Relaxed point defects in Cd2Sb2O7 (Imma)

Each is one defect in a periodic cell, named by the atoms that it adds and removes. Nearby atoms may have rearranged, and its site needn't be the most stable one. Unless it was free, the lattice is the bulk crystal's, which may come from another functional.

Sb in place of one Cd atom (Cd15O56Sb17, charge +1), loosely relaxed in r2SCAN+rVV10:
88
Lattice="7.2277 0 -7.3573 7.2277 0 7.3573 7.2277 -10.2015 0" pbc="T T T"
Sb 14.449 -10.086 -7.175
O 10.88 -4.198 -5.797
Cd 9.085 -2.623 -5.576
Sb 12.624 -7.67 -5.522
O 7.217 -0.79 -5.27
O 10.828 -7.61 -4.816
O 12.967 -6.124 -4.43
O 8.734 -6.149 -4.339
O 12.967 -8.805 -3.953
O 15.921 -8.8 -3.951
Cd 10.856 -5.082 -3.8
Cd 18.07 -10.199 -3.578
Cd 3.601 -0.01 -3.573
Sb 14.446 -10.065 -3.504
O 12.962 -3.764 -3.376
O 8.702 -3.723 -3.428
O 5.709 -1.021 -3.027
O 8.73 -1.019 -3.027
O 10.839 -2.492 -2.576
O 7.223 -5.98 -2.12
O 14.45 -6.047 -2.137
Cd 9.027 -7.56 -1.966
O 10.846 -6.156 -1.913
Sb 5.412 -2.557 -1.875
Sb 9.028 -2.557 -1.877
O 14.445 -9.132 -1.753
Cd 12.627 -7.67 -1.818
Cd 16.266 -7.67 -1.814
Sb 12.642 -2.57 -1.846
O 10.811 -9.28 -1.576
O 18.084 -9.28 -1.578
O 7.22 -2.635 -1.163
O 14.448 -2.664 -1.133
O 5.124 -4.098 -0.722
O 9.316 -4.088 -0.706
O 16.569 -4.072 -0.651
O 12.326 -4.066 -0.642
O 2.149 -1.388 -0.307
O 5.096 -1.394 -0.319
O 9.344 -1.388 -0.322
O 12.299 -1.378 -0.315
Sb 10.812 -5.214 -0.143
Cd 14.448 -5.125 -0.148
Cd 7.219 -5.028 -0.145
Sb 3.634 -0.127 0.106
Sb 10.809 -0.124 0.106
Cd 7.222 -0.04 0.113
O 5.113 -6.52 0.264
O 9.33 -6.523 0.262
O 12.284 -6.475 0.294
O 16.612 -6.473 0.295
O 12.353 -9.176 0.641
O 16.548 -9.173 0.643
O 9.29 -9.254 0.697
O 19.607 -9.249 0.691
O 7.221 -8.002 1.11
O 14.45 -7.678 1.088
O 10.792 -4.201 1.566
Sb 9.046 -7.669 1.836
Sb 12.649 -7.656 1.818
Sb 16.25 -7.655 1.819
O 7.217 -4.018 1.78
O 14.45 -4.04 1.75
Cd 9.02 -2.555 1.835
Cd 12.592 -2.619 1.782
Cd 5.43 -2.537 1.854
O 3.62 -1.074 1.878
O 10.825 -1.076 1.874
O 7.23 -0.938 2.102
O 10.842 -7.629 2.541
O 8.711 -6.117 2.924
O 12.933 -6.148 3.017
O 12.976 -8.854 3.345
O 15.924 -8.85 3.349
Sb 7.222 -5.003 3.533
Sb 14.448 -4.991 3.517
Cd 10.821 -5.08 3.564
Sb 14.45 -10.106 3.8
O 12.968 -3.722 3.928
O 8.699 -3.75 3.974
O 5.722 -1.037 4.351
O 8.722 -1.02 4.374
O 10.828 -2.495 4.776
Cd 12.636 -7.571 5.403
O 10.821 -6.164 5.445
O 14.441 -9.041 5.545
Sb 9.026 -2.569 5.512
Sb 10.857 -5.216 7.213

Sb in place of one Cd atom (Cd15O56Sb17, charge +2, atomic moments summing to 0.9 μB), loosely relaxed in r2SCAN+rVV10:
88
Lattice="7.2277 0 -7.3573 7.2277 0 7.3573 7.2277 -10.2015 0" pbc="T T T"
Sb 14.447 -9.99 -7.149
O 10.892 -4.203 -5.783
Cd 9.091 -2.655 -5.594
Sb 12.613 -7.656 -5.512
O 7.217 -0.752 -5.362
O 10.823 -7.667 -4.797
O 12.96 -6.123 -4.416
O 8.744 -6.15 -4.34
O 12.973 -8.808 -3.959
O 15.918 -8.804 -3.957
Cd 10.854 -5.076 -3.788
Cd 3.614 -0.018 -3.584
Cd 10.828 -0.015 -3.584
Sb 14.447 -10.056 -3.512
O 12.955 -3.762 -3.375
O 8.705 -3.749 -3.413
O 5.734 -1.056 -3.099
O 8.705 -1.057 -3.103
O 10.84 -2.457 -2.569
O 7.22 -6.031 -2.117
O 14.45 -6.039 -2.127
Cd 9.059 -7.557 -1.963
O 10.864 -6.144 -1.902
Sb 5.418 -2.557 -1.884
Sb 9.024 -2.556 -1.886
Sb 12.647 -2.563 -1.852
O 14.447 -9.141 -1.758
Cd 12.636 -7.657 -1.808
Cd 16.258 -7.655 -1.809
O 10.807 -9.27 -1.581
O 18.089 -9.269 -1.582
O 14.448 -2.685 -1.152
O 7.221 -2.599 -1.153
O 5.131 -4.09 -0.71
O 9.31 -4.086 -0.705
O 12.311 -4.025 -0.609
O 16.586 -4.029 -0.614
O 9.372 -1.378 -0.351
O 5.069 -1.381 -0.348
O 2.048 -1.316 -0.327
O 12.397 -1.31 -0.333
Cd 7.22 -5.031 -0.152
Sb 10.814 -5.208 -0.134
Cd 14.448 -5.113 -0.143
Sb 3.61 -0.123 0.097
Sb 10.832 -0.122 0.095
Cd 7.221 -0.04 0.102
O 5.105 -6.526 0.267
O 9.339 -6.527 0.267
O 12.286 -6.473 0.307
O 16.611 -6.473 0.307
O 9.245 -9.243 0.679
O 12.334 -9.193 0.673
O 16.566 -9.192 0.674
O 19.652 -9.241 0.676
O 7.221 -7.994 1.115
O 14.449 -7.711 1.089
O 10.778 -4.204 1.576
Sb 9.057 -7.656 1.846
Sb 12.653 -7.665 1.829
Sb 16.246 -7.665 1.829
O 7.22 -4.028 1.782
O 14.449 -4.04 1.762
Cd 12.581 -2.655 1.762
Cd 5.418 -2.56 1.821
Cd 9.026 -2.566 1.812
O 3.59 -1.085 1.853
O 10.854 -1.087 1.85
O 7.225 -0.956 2.073
O 10.848 -7.678 2.561
O 8.714 -6.12 2.94
O 12.923 -6.148 3.016
O 13.025 -8.824 3.403
O 15.877 -8.824 3.403
Sb 7.222 -4.996 3.54
Sb 14.448 -5.008 3.524
Cd 10.818 -5.072 3.573
Sb 14.45 -10.149 3.768
O 12.965 -3.746 3.943
O 8.711 -3.756 3.98
O 5.714 -1.036 4.329
O 8.73 -1.029 4.339
O 10.829 -2.46 4.788
Cd 12.609 -7.559 5.396
O 10.805 -6.147 5.455
Sb 9.022 -2.564 5.507
O 14.447 -9.142 5.672
Sb 10.856 -5.209 7.222

One Cd vacancy (Cd31O112Sb32, charge -2), relaxed in r2SCAN+rVV10:
175
Lattice="14.4554 0 0 7.2277 -10.2015 7.3573 7.2277 -10.2015 -7.3573" pbc="T T T"
Sb 10.836 -10.194 -7.353
O 10.84 -11.173 -5.604
O 18.048 -11.177 -5.634
Cd 9.035 -12.743 -5.509
Sb 9.001 -7.65 -5.512
Sb 12.636 -7.65 -5.515
O 14.455 -11.198 -5.416
O 21.662 -11.225 -5.442
O 10.821 -7.652 -4.808
O 18.054 -7.65 -4.823
O 8.673 -9.067 -4.239
O 12.956 -9.007 -4.153
O 15.941 -9.003 -4.152
O 20.155 -9.025 -4.209
O 5.7 -6.277 -4.208
O 12.955 -6.294 -4.153
O 15.94 -6.298 -4.152
O 8.673 -6.235 -4.236
Cd 10.852 -15.294 -3.683
Sb 21.697 -15.307 -3.663
Sb 14.447 -10.202 -3.671
Cd 18.068 -10.199 -3.686
Sb 21.645 -10.22 -3.692
Cd 10.756 -10.126 -3.674
Cd 10.754 -5.173 -3.671
Sb 14.446 -5.099 -3.67
O 20.145 -11.47 -3.297
O 12.967 -14.102 -3.22
O 15.949 -14.104 -3.22
O 20.191 -14.133 -3.191
O 23.194 -14.115 -3.203
O 8.7 -11.429 -3.237
O 12.969 -11.415 -3.214
O 15.951 -11.401 -3.215
O 10.845 -12.765 -2.554
O 18.062 -12.776 -2.558
O 7.027 -9.354 -1.968
O 7.026 -5.95 -1.966
O 14.448 -16.29 -1.936
O 21.697 -16.299 -1.923
O 14.465 -9.209 -1.936
Cd 5.502 -7.652 -1.868
O 14.464 -6.092 -1.936
Cd 19.879 -17.852 -1.833
O 25.282 -16.298 -1.756
Sb 12.652 -12.753 -1.833
Sb 16.262 -12.754 -1.84
Sb 19.873 -12.753 -1.847
Sb 9.034 -12.747 -1.841
Cd 16.262 -7.651 -1.84
Cd 12.566 -7.649 -1.81
Sb 9.034 -2.554 -1.839
Sb 12.651 -2.548 -1.833
O 18.075 -16.29 -1.742
O 11.043 -9.352 -1.714
O 18.059 -9.21 -1.744
O 18.059 -6.092 -1.743
O 11.041 -5.948 -1.712
O 14.462 -12.776 -1.121
O 21.68 -12.765 -1.127
O 7.223 -2.536 -1.126
O 14.462 -2.526 -1.121
O 12.333 -14.132 -0.488
O 16.575 -14.104 -0.459
O 19.556 -14.101 -0.459
O 23.788 -14.11 -0.472
O 16.573 -11.401 -0.465
O 19.556 -11.415 -0.466
O 5.099 -3.886 -0.465
O 16.573 -3.901 -0.464
O 2.12 -1.198 -0.46
O 5.101 -1.2 -0.46
O 9.331 -1.188 -0.475
O 12.333 -1.169 -0.489
O 12.379 -11.469 -0.384
O 9.368 -11.423 -0.45
O 9.368 -3.875 -0.445
O 12.378 -3.832 -0.382
Cd 14.456 -20.391 0.006
Cd 14.456 -15.312 0.007
Sb 18.065 -15.308 0.005
Cd 21.673 -15.293 0.004
Sb 25.283 -15.306 -0.015
Sb 10.88 -10.219 0.01
Cd 14.457 -10.198 0.006
Sb 18.077 -10.203 -0.009
Cd 7.315 -10.128 -0.008
Cd 7.313 -5.174 -0.006
Sb 3.621 -5.1 -0.009
Sb 10.878 -5.081 0.012
Cd 14.456 -5.103 0.006
Cd 7.217 -0.008 0.004
O 16.574 -19.182 0.437
O 23.787 -19.197 0.449
O 26.773 -19.19 0.424
O 12.318 -16.513 0.425
O 16.574 -16.521 0.438
O 23.787 -16.506 0.449
O 19.564 -19.198 0.457
O 19.564 -16.506 0.458
O 12.369 -9.025 0.529
O 16.583 -9.004 0.472
O 19.568 -9.008 0.473
O 5.113 -6.294 0.473
O 12.368 -6.277 0.529
O 16.583 -6.298 0.472
O 9.397 -9.066 0.557
O 9.395 -6.234 0.559
O 14.437 -17.852 1.067
O 21.67 -17.852 1.112
O 7.247 -7.652 1.128
O 14.47 -7.651 1.143
O 10.822 -14.327 1.725
O 18.069 -11.199 1.736
O 3.614 -4.103 1.736
Sb 23.474 -17.852 1.83
Sb 27.09 -17.852 1.807
O 18.067 -14.33 1.754
Cd 12.648 -12.752 1.839
Cd 16.26 -12.76 1.847
Cd 19.876 -12.751 1.839
Cd 9.036 -12.744 1.831
O 10.861 -11.225 1.76
Sb 5.433 -7.652 1.835
Sb 9.068 -7.651 1.833
Sb 16.278 -7.651 1.847
O 10.861 -4.077 1.762
Cd 9.034 -2.558 1.83
Cd 12.648 -2.55 1.839
Cd 5.42 -2.55 1.839
O 14.435 -14.279 1.917
O 21.683 -14.304 1.942
O 21.685 -11.173 1.923
Sb 12.661 -7.651 1.871
O 7.228 -4.129 1.925
O 14.474 -11.177 1.953
O 14.476 -4.125 1.955
O 10.859 -7.651 2.611
O 18.082 -7.651 2.566
O 8.722 -8.982 3.24
O 15.965 -8.997 3.228
O 20.187 -8.998 3.22
O 5.733 -6.306 3.22
O 8.722 -6.321 3.24
O 15.965 -6.306 3.229
O 12.978 -8.99 3.253
O 12.979 -6.313 3.253
Sb 14.417 -15.284 3.668
Cd 25.295 -15.305 3.673
Sb 7.232 -10.195 3.672
Cd 10.84 -10.191 3.671
Sb 14.469 -10.197 3.693
Cd 18.078 -10.21 3.674
Sb 7.232 -5.108 3.673
Cd 10.841 -5.112 3.672
O 15.927 -14.078 4.125
O 20.195 -14.088 4.144
O 23.178 -14.102 4.143
O 12.917 -14.034 4.062
O 8.721 -11.4 4.137
O 20.195 -11.402 4.137
O 12.963 -11.371 4.166
O 15.964 -11.392 4.151
O 10.834 -12.728 4.799
O 18.072 -12.738 4.804
O 7.221 -9.213 5.42
O 14.47 -9.205 5.434
Sb 12.645 -12.75 5.511
Sb 9.034 -12.749 5.518
Cd 9.034 -7.651 5.517
Cd 16.262 -7.651 5.518
Cd 19.873 -7.651 5.511
O 10.848 -9.213 5.614
O 18.054 -9.205 5.601
Sb 18.055 -10.196 7.342
